Relaxed crystal structures

WS2 (R-3m), relaxed in r2SCAN+rVV10:
{"group": "R-3m", "cell": {"a": 3.17, "c": 39.356}, "sites": [["W", "6c", 0, 0, 0.4197], ["S", "6c", 0, 0, 0.0467], ["S", "6c", 0, 0, 0.1261]]}

MoS2 (R-3m), relaxed in r2SCAN+rVV10:
{"group": "R-3m", "cell": {"a": 3.174, "c": 39.123}, "sites": [["Mo", "6c", 0, 0, 0.42], ["S", "6c", 0, 0, 0.0469], ["S", "6c", 0, 0, 0.1264]]}

WSeS (R-3m), relaxed in r2SCAN+rVV10:
{"group": "R-3m", "cell": {"a": 3.234, "c": 40.607}, "sites": [["W", "6c", 0, 0, 0.4161], ["S", "6c", 0, 0, 0.0451], ["Se", "6c", 0, 0, 0.1246]]}

GaSiSe (R-3m), relaxed in r2SCAN+rVV10:
{"group": "R-3m", "cell": {"a": 3.783, "c": 35.509}, "sites": [["Ga", "6c", 0, 0, 0.2455], ["Si", "6c", 0, 0, 0.178], ["Se", "6c", 0, 0, 0.0556]]}
